Relaxed surfaces of LiGa2Zn2CuSi6S6 (C2/m)

Miller indices refer to the conventional cell with roughly a = 59.9 Å, b = 3.8 Å, c = 6.2 Å, beta = 96.8°. A slab's termination, or an adsorbate's site, needn't be the most stable one. Unless it was free, the lattice is the bulk crystal's, which may come from another functional.

A (30-1) slab (8 Cu, 16 Ga, 8 Li, 48 S, 48 Si and 16 Zn atoms), relaxed in r2SCAN+rVV10 with the first 81 atoms held:
144
Lattice="3.7726 0 0 0 60.8273 0 0 0 29.3693" pbc="T T F"
Ga 1.886 3.897 11.421
Si 0 13.909 11.468
Li 1.886 33.145 11.484
Si 0 47.762 11.604
Si 0 43.269 11.696
Si 0 16.246 11.822
Zn 1.886 26.432 11.801
Zn 1.886 57.864 11.799
S 1.886 30.712 11.853
S 1.886 60.12 12.121
Si 1.886 44.518 12.23
S 1.886 10.774 12.323
Cu 0 54.57 12.347
Si 1.886 12.961 12.474
S 0 27.598 12.51
Ga 0 23.144 12.637
S 1.886 40.038 12.591
S 0 56.82 12.678
S 0 7.661 13.044
S 1.886 24.443 13.131
Ga 0 41.337 13.085
S 0 36.882 13.213
Si 1.886 51.52 13.248
Cu 0 9.911 13.376
S 1.886 53.707 13.399
Si 1.886 19.963 13.493
S 1.886 4.361 13.601
Zn 1.886 6.617 13.923
S 1.886 33.769 13.869
Zn 1.886 38.049 13.922
Si 0 48.234 13.901
Si 0 21.211 14.026
Si 0 16.719 14.119
Li 1.886 31.336 14.239
Si 0 50.572 14.255
Ga 1.886 60.584 14.301
Ga 0 34.92 14.493
Si 1.886 44.931 14.539
Li 0 3.34 14.555
Si 1.886 17.957 14.675
Si 1.886 13.465 14.768
S 0 0.907 14.925
Zn 0 28.059 14.871
Si 1.886 47.269 14.893
Zn 0 57.454 14.872
S 0 30.315 15.193
Si 0 14.713 15.301
Cu 1.886 24.765 15.418
S 0 41.797 15.395
Si 0 43.983 15.546
S 1.886 58.621 15.581
S 0 10.233 15.663
S 1.886 27.015 15.75
Ga 1.886 54.166 15.709
S 1.886 38.683 16.116
Ga 1.886 11.532 16.157
S 0 55.465 16.203
S 1.886 7.078 16.284
Si 0 21.715 16.32
Cu 1.886 40.934 16.447
S 0 23.902 16.471
Si 0 50.985 16.564
S 0 35.383 16.673
S 0 3.964 16.941
Zn 0 8.244 16.993
Si 1.886 18.43 16.972
Zn 0 37.639 16.995
Si 1.886 52.234 17.098
Si 1.886 47.741 17.19
Li 0 1.531 17.31
Si 1.886 20.767 17.326
Ga 0 30.779 17.373
Ga 1.886 5.115 17.564
Si 0 15.127 17.611
Li 1.886 34.363 17.627
Si 0 48.98 17.747
Si 0 44.487 17.839
Zn 1.886 27.65 17.944
Zn 1.886 59.082 17.942
Si 0 17.464 17.965
S 1.886 31.93 17.996
S 0 35.859 7.074
S 1.886 32.727 7.721
Zn 1.886 36.656 8.038
Ga 0 33.899 8.324
Li 1.886 30.67 8.806
S 0 41.182 8.849
S 0 29.256 9.043
Zn 0 27.054 9.184
Si 1.886 44.7 9.188
Si 0 43.266 9.372
S 1.886 25.86 9.507
Cu 1.886 40.167 9.638
Si 0 20.432 9.832
Cu 1.886 23.686 9.89
S 1.886 37.852 9.955
S 0 54.413 10.016
S 1.886 5.822 10.109
Si 0 49.683 10.214
Ga 1.886 53.098 10.229
S 0 22.661 10.355
S 0 34.378 10.546
S 0 2.753 10.775
Zn 0 36.671 10.77
Si 1.886 46.452 10.959
Si 1.886 50.838 10.965
Zn 0 6.618 11.056
Si 1.886 19.756 11.082
Si 1.886 17.477 11.336
Ga 0 29.556 11.296
Li 0 0.645 11.683
S 1.886 0.49 18.282
S 1.886 12.027 18.478
Si 1.886 45.795 18.531
S 0 28.816 18.586
Ga 0 42.243 18.59
Si 1.886 14.249 18.669
S 0 57.809 18.737
Ga 0 24.415 18.84
S 1.886 40.959 18.807
Cu 0 55.393 18.964
S 0 8.901 19.215
S 1.886 25.65 19.271
Si 1.886 52.246 19.422
Zn 1.886 7.727 19.615
Cu 0 11.243 19.606
Si 1.886 21.11 19.689
S 1.886 5.504 19.787
Si 0 50.803 19.841
S 1.886 54.374 19.86
Si 0 22.353 20.081
Li 0 4.123 20.192
Si 0 48.487 20.203
Si 1.886 18.903 20.375
Ga 1.886 0.861 20.541
Si 0 17.615 20.45
Si 1.886 47.132 20.62
Zn 0 58.912 20.692
Si 1.886 14.747 20.972
S 0 2.015 21.17
Ga 1.886 12.468 21.633
S 1.886 59.687 21.692
S 0 11.175 21.913
Si 0 15.788 21.906

A (51-2) slab (10 Cu, 20 Ga, 10 Li, 60 S, 60 Si and 20 Zn atoms), relaxed in r2SCAN+rVV10 with the first 96 atoms held:
180
Lattice="9.8055 0 0 -0.3261 30.0201 0 0 0 28.8069" pbc="T T F"
S 7.769 0.955 11.338
Si 9.371 10.788 11.412
Ga 2.374 7.517 11.478
Si 3.958 17.481 11.544
Cu 1.193 20.718 11.527
S 2.848 3.087 11.555
Si 4.458 13.016 11.65
S 5.591 27.272 11.65
Li 5.52 29.724 11.839
Si 7.407 9.604 11.87
S 8.995 19.613 11.946
Zn 6.155 23.034 11.859
S 7.773 7.453 12.072
Si 9.361 17.461 12.149
Zn 0.807 4.032 12.159
Li 1.116 27.362 12.179
Si 2.504 14.049 12.369
S 1.045 29.814 12.368
Cu 5.769 6.348 12.491
Si 3.004 9.585 12.474
Ga 4.588 19.548 12.54
S 4.115 23.979 12.463
Si 7.397 16.277 12.606
S 8.999 26.111 12.68
S 6.256 4.153 12.835
Ga 9.192 0.732 13.039
Si 7.909 13.998 12.972
Zn 9.481 23.91 13.017
S 1.394 6.149 13.108
Si 1.063 10.63 13.21
Si 2.996 16.167 13.202
S 2.666 20.648 13.305
Zn 4.384 2.887 13.395
Si 5.956 12.799 13.441
Ga 4.673 26.064 13.374
S 7.609 22.644 13.577
S 4.866 0.686 13.733
Si 6.468 10.52 13.806
S 9.75 2.818 13.95
Ga 9.277 7.249 13.873
Si 1.055 17.212 13.938
Cu 8.096 20.449 13.921
Si 1.555 12.748 14.044
S 2.688 27.003 14.044
Li 2.617 29.455 14.234
Si 4.504 9.335 14.264
S 6.092 19.344 14.341
Zn 3.252 22.765 14.253
S 4.87 7.184 14.466
Si 6.458 17.193 14.543
Zn 7.71 3.763 14.554
Li 8.019 27.093 14.573
Si 9.407 13.781 14.763
S 7.948 29.545 14.762
Cu 2.866 6.079 14.885
Si 0.101 9.316 14.869
Ga 1.685 19.28 14.934
S 1.212 23.71 14.857
Si 4.494 16.009 15.001
S 6.096 25.842 15.074
S 3.353 3.884 15.23
Ga 6.289 0.464 15.433
Si 5.006 13.73 15.366
Zn 6.578 23.641 15.412
S 8.296 5.88 15.502
Si 7.966 10.362 15.605
Si 0.093 15.898 15.597
S 9.568 20.379 15.699
Zn 1.481 2.619 15.79
Si 3.053 12.53 15.835
Ga 1.77 25.796 15.768
S 4.706 22.376 15.971
S 1.963 0.417 16.127
Si 3.565 10.251 16.2
S 6.847 2.55 16.344
Ga 6.374 6.98 16.267
Si 7.957 16.944 16.333
Cu 5.193 20.181 16.316
Si 8.458 12.479 16.438
S -0.215 26.734 16.439
Zn 0.349 22.497 16.648
Li -0.286 29.187 16.628
Si 1.601 9.067 16.658
S 3.189 19.076 16.735
Zn 4.807 3.495 16.948
S 1.967 6.915 16.861
Si 3.555 16.924 16.937
Li 5.116 26.824 16.968
Si 6.504 13.512 17.157
S 5.045 29.277 17.157
Cu -0.037 5.811 17.28
Si 7.004 9.048 17.263
Ga 8.588 19.011 17.329
S 8.114 23.442 17.252
Si 1.591 15.74 17.395
S 3.193 25.574 17.469
S -0.122 24.506 7.689
Si 8.331 9.525 7.758
Zn 1.829 23.587 7.983
S 7.457 7.487 8.351
S 3.714 23.031 8.746
S 1.174 1.05 8.812
Si 7.23 11.222 8.908
Si 7.601 13.542 8.912
Ga 0.296 26.294 9.047
Si 0.284 9.905 9.341
S 8.366 27.581 9.325
Zn 0.291 2.86 9.446
S 1.839 19.767 9.474
Ga 5.595 7.793 9.643
S 1.1 7.879 9.578
Si 1.717 11.803 9.647
Ga 7.378 19.247 9.815
Cu 3.62 21.028 9.834
Zn 8.95 23.543 9.759
Li 4.002 27.886 9.901
S 4.45 0.129 9.992
Si 0.292 16.371 9.952
S 6.873 24.255 10.028
Cu 8.871 6.934 10.072
Si 5.692 10.064 10.137
S 2.173 26.345 10.134
Si 2.09 17.827 10.2
Li 9.222 29.725 10.191
Si 5.909 14.367 10.324
S 9.116 4.558 10.387
Si 1.055 14.015 10.514
Zn 2.743 24.069 10.602
Ga 2.59 1.005 10.672
S 4.282 6.309 10.67
Si 6.026 16.681 10.654
Si 3.686 11.04 10.788
Si 8.768 13.054 10.979
S 5.538 20.885 10.974
Ga 7.488 26.228 11.033
S 0.74 22.926 11.174
Zn 7.554 3.168 11.338
Zn 3.411 23.357 17.468
S 0.424 3.628 17.637
Ga 3.473 0.297 17.775
Si 2.249 13.512 17.821
S 5.351 5.701 17.908
Si 4.994 9.917 17.98
Si 0.345 12.139 18.129
Si 7.223 15.52 18.076
S 6.66 20.204 18.139
Ga 8.371 25.515 18.137
Zn 8.226 2.475 18.198
Ga 3.888 7.621 18.152
S 1.851 21.985 18.424
Si 5.197 16.478 18.623
Li 1.413 26.814 18.611
S 8.777 0.212 18.671
Si 0.991 9.955 18.75
Cu 2.155 19.599 18.726
S 4.089 2.285 18.778
S 6.518 26.414 18.814
Si 8.625 9.123 18.939
Li 6.639 28.664 18.909
Si 5.684 11.989 18.988
Zn 2.009 2.982 19.054
Cu 7.276 5.65 19.091
S 0.101 18.712 19.183
Ga 5.323 18.739 19.177
S 8.944 7.021 19.416
Si 0.696 16.602 19.399
Zn 0.876 23.68 19.367
S 2.256 28.994 19.494
Si 3.656 13.106 19.685
Si 8.747 13.102 19.691
Ga 0.845 0.259 19.765
S 7.231 3.567 20.006
Si 3.746 15.385 20.033
S -0.018 25.489 19.995
Si 7.57 11.173 20.144
Si 8.485 15.406 20.127
S 3.472 19.041 20.501
Zn 9.12 3.032 20.79
Si 2.488 17.036 21.032
S 1.243 2.066 21.117

A (71-2) slab (10 Cu, 20 Ga, 10 Li, 60 S, 60 Si and 20 Zn atoms), relaxed in r2SCAN+rVV10 with the first 80 atoms held:
180
Lattice="9.8055 0 0 2.5769 30.3832 0 0 0 28.0296" pbc="T T F"
Si 3.958 16.425 11.497
Cu 5.769 5.252 11.563
S 10.512 21.869 11.564
Ga 7.576 25.295 11.631
S 6.256 3.037 11.734
Cu 10.999 19.654 11.735
Ga 11.769 29.994 11.667
Si 3.004 8.481 11.802
Si 2.504 12.939 12.048
Si 9.361 16.358 12.098
S 8.995 18.519 12.065
Zn 4.384 1.731 12.192
S 1.394 5.005 12.162
Zn 6.155 21.936 12.248
S 5.591 26.177 12.374
S 7.443 29.893 12.355
Si 7.397 15.142 12.461
Si 1.063 9.465 12.618
Si 7.909 12.841 12.645
S 9.75 1.619 12.739
Ga 4.588 18.408 12.652
Li 5.52 28.607 12.756
S 4.115 22.831 12.925
Li 10.922 26.225 12.908
Ga 9.277 6.042 13.012
Si 5.956 11.608 13.018
Si 2.996 14.984 13.046
Si 6.468 9.307 13.203
S 8.999 24.939 13.309
S 10.851 28.655 13.29
Zn 7.71 2.513 13.416
S 2.666 19.444 13.501
Zn 9.481 22.718 13.472
S 4.87 5.93 13.598
Si 4.504 8.091 13.566
Si 1.555 11.51 13.616
Cu 2.866 4.796 13.929
Si 10.861 15.969 13.862
S 7.609 21.412 13.93
Ga 4.673 24.838 13.997
Ga 8.866 29.538 14.033
S 3.353 2.58 14.099
Cu 8.096 19.197 14.101
Si 9.907 8.024 14.167
Si 9.407 12.483 14.414
S 6.092 18.063 14.431
S 8.296 4.549 14.528
Si 6.458 15.902 14.464
Zn 1.481 1.275 14.558
Zn 3.252 21.48 14.614
S 2.688 25.721 14.74
S 4.54 29.437 14.72
Si 4.494 14.685 14.827
Si 7.966 9.008 14.983
Si 5.006 12.385 15.011
Ga 1.685 17.951 15.018
S 6.847 1.162 15.105
Li 2.617 28.151 15.121
S 11.017 22.374 15.291
Li 8.019 25.769 15.274
Ga 6.374 5.585 15.377
Si 3.053 11.152 15.384
Si 9.899 14.528 15.412
Si 3.565 8.851 15.569
S 6.096 24.483 15.675
S 7.948 28.199 15.656
Zn 4.807 2.057 15.782
Zn 6.578 22.261 15.838
Si 1.601 7.634 15.932
S 9.568 18.987 15.867
S 1.967 5.474 15.964
Si 8.458 11.054 15.982
Si 7.957 15.512 16.228
Cu 9.769 4.339 16.295
S 4.706 20.956 16.296
Ga 11.575 24.382 16.363
Ga 5.963 29.082 16.399
S 0.45 2.124 16.465
Si 7.004 7.568 16.533
Cu 5.193 18.741 16.466
Si 8.398 8.71 7.098
S 7.531 6.668 7.582
S 10.173 24.066 8.1
S 4.581 25.524 8.2
Li 6.345 27.193 8.23
Si 7.265 10.31 8.315
Zn 2.696 24.199 8.434
Si 7.654 12.629 8.461
S 6.633 29.469 8.475
Ga 5.659 6.904 8.838
S 1.099 6.97 8.822
Si 10.113 8.998 8.761
S 9.269 3.565 9.245
Cu 8.928 5.796 9.25
Si 1.763 10.832 9.227
S 3.634 22.238 9.202
Zn 5.373 23.709 9.231
Si 5.692 9.141 9.492
S 1.852 18.969 9.565
S 4.332 5.334 9.725
Ga 8.005 16.782 9.749
Ga 10.124 25.637 9.696
Ga 5.258 30.358 9.848
S 7.962 0.002 9.864
Si 5.917 13.277 9.865
Si 10.166 15.469 9.905
Zn 9.393 22.777 9.881
S 8.298 26.778 10.021
Zn 7.727 2.249 10.14
Si 1.107 12.957 10.137
Si 2.097 16.993 10.167
Cu 3.641 20.079 10.163
Li 8.388 29.461 10.166
Si 3.739 10.094 10.272
S 2.901 2.092 10.38
Li 4.107 26.657 10.368
S 7.185 23.263 10.512
Ga 2.492 6.503 10.606
Si 8.783 12.081 10.576
Si 5.966 15.514 10.561
Zn 0.849 3.034 10.949
Si 9.344 9.774 10.854
S 11.921 25.418 10.916
S 3.892 28.977 10.986
S 7.772 6.42 11.238
Si 7.344 8.588 11.196
S 5.546 19.904 11.22
Zn 2.647 23.022 11.171
Si 4.489 12.051 11.25
Si 6.437 11.876 16.834
Si 3.553 15.364 16.82
S 3.184 17.549 16.773
Zn 8.319 0.973 16.862
S 5.307 4.156 16.904
S 9.652 25.409 17.046
Zn 10.111 20.963 17.075
S 11.415 28.98 17.108
Si 1.571 14.216 17.213
Si 4.985 8.367 17.31
Ga 3.804 6.1 17.381
Si 2.244 11.966 17.41
Ga 8.451 17.506 17.406
S 3.772 0.75 17.515
Si 10.193 10.541 17.69
S 8.06 21.909 17.662
Li 9.434 27.729 17.673
Si 7.158 13.897 17.801
Zn 3.241 21.75 17.884
Li 5.149 24.922 17.858
Cu 7.215 4.139 18.028
S 5.231 27.637 18.036
Si 0.992 8.3 18.09
Zn 1.561 1.233 18.158
Si 8.601 7.509 18.236
S 2.999 23.996 18.169
Ga 8.281 24.029 18.178
S 6.589 18.639 18.307
Ga 3.396 28.772 18.343
S 8.935 5.35 18.546
Si 5.113 14.721 18.522
Si 5.616 10.277 18.581
Cu 1.995 18.216 18.707
Zn 5.592 0.34 18.794
S 7.306 1.848 18.774
S 11.501 20.441 18.79
Si 3.937 11.871 19.035
Ga 5.349 16.979 19.144
Si 10.315 14.923 19.22
S 9.832 17.053 19.184
Si 8.716 11.309 19.254
S 6.914 24.949 19.543
Zn 10.825 30.284 19.61
Si 7.527 9.392 19.665
Si 8.386 13.586 19.847
Li 7.211 27.219 19.821
S 8.969 28.924 19.837
S 3.341 30.352 19.938
Si 2.726 15.104 20.06
S 3.329 17.177 20.325
Si 4.44 13.605 20.536

A (20-1) slab (4 Cu, 8 Ga, 4 Li, 24 S, 24 Si and 8 Zn atoms), relaxed in r2SCAN+rVV10:
72
Lattice="3.7726 0 0 1.8863 29.9625 0 0 0 26.6674" pbc="T T F"
Si 3.773 12.94 7.625
Si 1.886 14.396 7.634
S 3.773 8.175 7.908
S 1.886 4.905 8.1
S 3.773 1.705 8.3
Si 1.886 11.712 8.437
Ga 1.886 9.214 8.685
Si 3.773 18.802 8.824
Zn 3.773 5.88 8.945
Ga 1.886 2.807 9.036
Zn 3.773 25.681 9.028
Li 1.886 29.424 9.003
S 3.773 27.904 9.084
Cu 1.886 22.172 9.246
S 1.886 24.412 9.172
S 3.773 21.018 9.535
Si 1.886 15.582 9.701
Si 1.886 17.945 9.987
Si 3.773 12.372 10.185
Si 3.773 14.651 10.739
S 1.886 9.257 11.034
S 1.886 2.83 11.333
S 3.773 6.19 11.263
Si 1.886 11.4 11.286
Ga 3.773 28.052 11.349
Zn 1.886 24.784 11.528
Ga 3.773 21.358 11.846
Zn 1.886 5.018 11.856
Cu 3.773 8.337 11.932
S 1.886 29.178 12.018
Li 3.773 1.748 12.107
S 3.773 25.926 12.282
Si 1.886 18.138 12.367
S 1.886 22.647 12.463
Si 3.773 19.31 13.049
Si 3.773 14.951 13.061
Si 1.886 11.817 13.618
Si 1.886 16.175 13.607
S 3.773 8.479 14.205
Si 3.773 12.988 14.3
S 1.886 5.2 14.385
S 3.773 1.948 14.65
Li 1.886 29.378 14.56
Cu 1.886 22.789 14.735
Ga 1.886 9.768 14.821
Zn 3.773 26.108 14.811
Zn 3.773 6.342 15.139
Ga 1.886 3.074 15.318
S 3.773 28.296 15.334
Si 3.773 19.726 15.381
S 1.886 24.936 15.405
S 3.773 21.869 15.633
Si 1.886 16.475 15.929
Si 1.886 18.754 16.482
Si 3.773 13.181 16.68
Si 3.773 15.544 16.967
S 1.886 10.108 17.132
Cu 3.773 8.954 17.422
S 3.773 6.714 17.495
S 1.886 3.222 17.584
Zn 1.886 5.445 17.639
Ga 3.773 28.319 17.631
Li 3.773 1.702 17.664
Zn 1.886 25.246 17.723
Si 1.886 12.324 17.844
Ga 3.773 21.912 17.982
Si 3.773 19.414 18.231
S 1.886 29.421 18.367
S 3.773 26.221 18.567
S 1.886 22.951 18.759
Si 3.773 16.73 19.033
Si 1.886 18.187 19.042

A (20-1) slab (4 Cu, 8 Ga, 4 Li, 24 S, 24 Si and 8 Zn atoms), relaxed in r2SCAN+rVV10:
72
Lattice="3.7726 0 0 1.8863 29.9625 0 0 0 26.6674" pbc="T T F"
Si 1.886 14.508 7.559
Si 3.773 12.992 7.691
S 3.773 8.151 7.886
S 1.886 4.892 8.089
S 3.773 1.694 8.293
Si 1.886 11.674 8.276
Ga 1.886 9.198 8.656
Zn 3.773 5.871 8.929
Si 3.773 18.825 8.883
Ga 1.886 2.797 9.027
Zn 3.773 25.683 9.043
Li 1.886 29.42 9.004
S 3.773 27.904 9.09
S 1.886 24.415 9.19
Cu 1.886 22.18 9.271
S 3.773 21.031 9.568
Si 1.886 15.596 9.68
Si 1.886 17.949 10.018
Si 3.773 12.389 10.164
Si 3.773 14.668 10.729
S 1.886 9.274 11.001
S 3.773 6.189 11.247
Si 1.886 11.423 11.244
S 1.886 2.826 11.324
Ga 3.773 28.056 11.356
Zn 1.886 24.791 11.547
Zn 1.886 5.016 11.838
Cu 3.773 8.342 11.898
Ga 3.773 21.37 11.888
S 1.886 29.181 12.022
Li 3.773 1.749 12.103
S 3.773 25.933 12.296
Si 1.886 18.155 12.394
S 1.886 22.659 12.492
Si 3.773 14.952 13.055
Si 3.773 19.324 13.087
Si 1.886 11.802 13.581
Si 1.886 16.174 13.612
S 3.773 8.467 14.175
Si 3.773 12.971 14.274
S 1.886 5.193 14.372
S 3.773 1.945 14.645
Li 1.886 29.377 14.564
Ga 1.886 9.757 14.78
Cu 1.886 22.784 14.769
Zn 3.773 26.11 14.83
Zn 3.773 6.335 15.12
Ga 1.886 3.07 15.311
S 3.773 28.3 15.343
Si 3.773 19.703 15.423
S 1.886 24.937 15.42
S 3.773 21.852 15.666
Si 1.886 16.458 15.938
Si 1.886 18.737 16.503
Si 3.773 13.177 16.649
Si 3.773 15.53 16.987
S 1.886 10.095 17.1
Cu 3.773 8.946 17.396
S 3.773 6.711 17.478
S 1.886 3.222 17.577
Zn 1.886 5.443 17.625
Ga 3.773 28.329 17.641
Li 3.773 1.706 17.663
Zn 1.886 25.255 17.738
Si 1.886 12.301 17.784
Ga 3.773 21.928 18.012
Si 3.773 19.452 18.392
S 1.886 29.432 18.375
S 3.773 26.234 18.579
S 1.886 22.975 18.782
Si 1.886 18.134 18.976
Si 3.773 16.618 19.108

A (001) slab (4 Cu, 8 Ga, 4 Li, 24 S, 24 Si and 8 Zn atoms), relaxed in r2SCAN+rVV10 with the first 26 atoms held:
72
Lattice="3.7726 0 0 1.8863 30.0351 0 0 0 26.4547" pbc="T T F"
Si 3.773 19.181 10.953
S 1.886 22.531 11.092
S 3.773 25.725 11.469
S 1.886 2.548 11.599
S 1.886 28.89 11.799
S 3.773 5.859 12.081
Li 3.773 1.283 12.194
S 1.886 9.044 12.35
Si 3.773 12.29 12.498
Zn 1.886 4.596 12.598
Si 1.886 15.629 12.903
Cu 3.773 7.899 13.087
Si 1.886 11.079 13.165
Si 3.773 18.957 13.29
Cu 1.886 22.136 13.368
Si 3.773 14.406 13.552
Zn 3.773 25.439 13.857
Si 1.886 17.745 13.957
S 3.773 20.991 14.104
Li 1.886 28.752 14.261
S 1.886 24.176 14.374
S 3.773 1.145 14.656
S 3.773 27.488 14.856
S 1.886 4.31 14.986
S 3.773 7.504 15.362
Si 1.886 10.855 15.502
Si 3.773 19.205 6.787
Si 3.773 16.366 7.293
Si 1.886 17.952 7.755
Cu 1.886 22.501 7.814
S 3.773 21.319 7.856
S 1.886 24.722 8.129
Zn 3.773 25.991 8.193
S 3.773 1.925 8.425
S 3.773 28.168 8.639
Li 1.886 29.659 8.637
S 1.886 5.092 8.741
S 3.773 8.283 9.132
Ga 1.886 2.893 9.337
Si 3.773 15.195 9.475
Zn 3.773 5.905 9.746
Si 1.886 11.654 9.721
Ga 1.886 9.261 9.994
Si 3.773 12.897 10.04
Si 1.886 18.214 10.06
Ga 3.773 21.406 10.219
Zn 1.886 24.762 10.517
Si 1.886 15.973 10.6
Ga 3.773 27.971 10.901
Ga 1.886 2.064 15.554
Zn 3.773 5.273 15.938
Si 3.773 14.062 15.855
Ga 1.886 8.629 16.236
Si 3.773 11.821 16.395
Si 1.886 17.138 16.414
Ga 3.773 20.774 16.46
Si 3.773 18.381 16.734
Zn 1.886 24.13 16.709
Si 1.886 14.84 16.98
Ga 3.773 27.142 17.118
S 1.886 21.752 17.323
S 3.773 24.943 17.714
Li 3.773 0.376 17.817
S 1.886 1.867 17.816
S 1.886 28.11 18.029
Zn 1.886 4.044 18.262
S 3.773 5.313 18.326
Cu 3.773 7.534 18.64
S 1.886 8.716 18.598
Si 3.773 12.083 18.7
Si 1.886 13.669 19.161
Si 1.886 10.83 19.668

A (112) slab (10 Cu, 20 Ga, 10 Li, 60 S, 60 Si and 20 Zn atoms), relaxed in r2SCAN+rVV10:
180
Lattice="9.8055 0 0 0.7703 30.0844 0 0 0 26.2368" pbc="T T F"
S 10.17 26.821 6.914
Si 3.002 17.924 6.995
Si 8.023 14.907 7.316
S 8.863 7.376 7.422
S 6.098 25.405 7.497
S 4.177 5.668 7.594
Zn 8.42 25.585 7.583
Si 5.419 18.372 7.943
S 0.731 20.816 7.914
Si 7.725 11.217 8.036
Si 7.461 17.059 8.041
Si 2.533 15.984 8.162
S 8.788 0.978 8.264
Ga 7.573 8.846 8.296
Cu 2.623 21.66 8.392
S 4.312 28.634 8.43
Si 0.556 14.663 8.477
Zn 1.299 25.642 8.531
Li 9.744 28.692 8.496
S 2.985 9.459 8.559
Si 3.375 11.519 8.588
Si 1.462 18.896 8.646
Ga 6.083 27.353 8.578
Li 4.313 0.817 8.809
Zn 2.647 4.684 8.771
Si 5.717 12.163 8.902
Ga 6.058 20.489 8.938
S 7.65 4.468 9.094
Si 6.348 14.476 9.108
S 9.417 24.165 9.135
Ga 7.504 2.291 9.326
Zn 5.602 5.548 9.278
Cu 9.866 7.729 9.324
Si 1.349 12.533 9.335
S 4.498 22.215 9.253
S 2.702 2.443 9.37
Si 9.2 17.906 9.426
Zn 5.223 24.498 9.5
Si 4.312 15.6 9.674
Cu 9.979 22.029 9.76
S 7.89 27.682 9.752
S 6.169 7.829 9.936
Li 0.666 1.271 9.999
Si 9.152 11.294 9.975
S 3.095 25.554 9.954
S 1.172 5.882 10.095
Si 4.766 17.848 10.149
Ga 4.38 9.145 10.382
Si 9.682 15.82 10.397
S 7.739 21.165 10.421
Ga 3.472 27.845 10.441
Si 2.815 19.054 10.593
S 5.889 1.363 10.677
Zn 8.401 25.562 10.694
S 1.475 28.84 10.698
Zn 9.096 4.768 10.901
S 9.642 9.304 10.893
Si 4.845 11.416 10.942
Si 7.721 14.687 11.046
Ga 4.019 2.676 11.167
Si 8.274 19.169 11.174
Ga 3.406 21.262 11.225
Si 2.804 12.57 11.298
S 6.469 24.528 11.401
Li 6.951 29.1 11.39
S 4.685 4.847 11.484
Cu 7.688 8.251 11.588
S 1.485 22.516 11.613
Si 3.385 14.783 11.656
S 9.559 2.655 11.777
Zn 2.647 5.966 11.824
Si 8.354 12.57 11.828
Si 6.294 18.119 11.891
Zn 2.13 24.773 11.982
S 4.984 27.989 12.068
Si 1.412 15.949 12.152
Cu 6.959 22.44 12.215
S 3.26 8.209 12.271
S 9.943 25.909 12.42
S 8.124 6.191 12.494
Si 1.902 18.182 12.546
Li 7.639 1.551 12.61
Ga 1.336 9.447 12.67
Si 6.387 11.606 12.673
Ga 10.501 28.16 12.746
Si 6.821 16.007 12.758
S 4.955 21.497 12.94
Si 9.763 19.353 12.991
Zn 5.431 25.914 12.976
S 3.129 1.761 13.063
Si 1.909 11.664 13.246
S 8.544 29.256 13.174
Zn 6.241 5.103 13.26
S 6.717 9.52 13.297
Ga 1.171 2.857 13.491
Si 4.851 15.01 13.479
Si 5.285 19.412 13.563
Ga 10.336 21.57 13.567
Li 4.033 29.466 13.627
Si 9.77 12.835 13.691
S 3.548 24.826 13.743
S 1.729 5.108 13.817
Cu 4.713 8.577 14.021
S 8.413 22.808 13.966
Si 0.455 15.068 14.085
S 6.688 3.028 14.169
Zn 9.542 6.244 14.255
Si 5.378 12.898 14.346
Si 3.318 18.447 14.408
Zn 9.025 25.051 14.413
S 2.113 28.362 14.46
S 0.382 8.501 14.624
Si 8.288 16.234 14.581
Cu 3.984 22.766 14.649
Li 4.721 1.917 14.847
S 5.203 6.489 14.836
S 6.988 26.17 14.752
Si 8.868 18.447 14.938
Ga 8.266 9.755 15.012
Si 3.398 11.848 15.062
Ga 7.653 28.341 15.07
Si 3.951 16.33 15.191
Si 6.827 19.601 15.295
S 2.031 21.713 15.344
Zn 2.576 26.249 15.336
S 0.392 2.177 15.539
Zn 3.272 5.455 15.543
Si 8.857 11.963 15.644
S 5.783 29.654 15.559
Ga 8.2 3.172 15.796
S 3.933 9.852 15.815
Si 1.99 15.197 15.84
Ga 7.293 21.872 15.855
Si 6.906 13.169 16.088
S 0.695 25.135 16.142
Li 1.201 29.746 16.238
S 8.577 5.463 16.283
Si 2.52 19.723 16.262
S 5.503 23.188 16.3
S 3.783 3.335 16.485
Cu 1.693 8.988 16.477
Si 7.361 15.417 16.563
Zn 6.449 6.519 16.737
Si 2.473 13.111 16.811
Si 0.518 18.484 16.902
Cu 1.806 23.288 16.913
S 8.97 28.574 16.867
Ga 4.169 28.726 16.91
S 7.174 8.802 16.984
Zn 6.07 25.469 16.958
S 2.255 6.852 17.102
Si 5.324 16.541 17.128
S 4.022 26.549 17.142
Ga 5.614 10.528 17.298
Si 5.955 18.854 17.335
Li 6.589 0.115 17.427
Zn 9.025 26.333 17.466
Si 0.405 12.121 17.59
Si 8.297 19.498 17.649
Li 1.928 2.325 17.741
Ga 5.589 3.664 17.659
Zn 0.568 5.375 17.706
S 8.687 21.558 17.677
S 7.36 2.383 17.807
Cu 9.049 9.357 17.845
Si 1.311 16.354 17.76
Ga 4.099 22.171 17.941
S 2.884 30.039 17.973
Si 9.139 15.033 18.075
Si 4.211 13.958 18.195
Si 3.948 19.8 18.201
S 1.136 10.202 18.323
Si 6.253 12.645 18.293
S 7.495 25.349 18.642
Zn 3.253 5.432 18.654
S 5.575 5.612 18.74
S 2.81 23.641 18.814
Si 3.65 16.11 18.921
Si 8.67 13.093 19.242
S 1.502 4.196 19.323
